Relaxed crystal structures

Lu3AlO6 (Ia-3), relaxed in r2SCAN:
{"group": "Ia-3", "cell": {"a": 10.002}, "sites": [["Al", "8a", 0, 0, 0], ["Lu", "24d", 0.2881, 0, 0.25], ["O", "48e", 0.0844, 0.1314, 0.6248]]}

Ga2O3 (Ia-3), relaxed in HSEsol:
{"group": "Ia-3", "cell": {"a": 9.188}, "sites": [["Ga", "8a", 0, 0, 0], ["Ga", "24d", 0.2859, 0, 0.25], ["O", "48e", 0.0922, 0.1396, 0.6346]]}

Lu3ScO6 (Ia-3), relaxed in r2SCAN:
{"group": "Ia-3", "cell": {"a": 10.228}, "sites": [["Sc", "8a", 0, 0, 0], ["Lu", "24d", 0.2854, 0, 0.25], ["O", "48e", 0.0933, 0.1381, 0.6283]]}
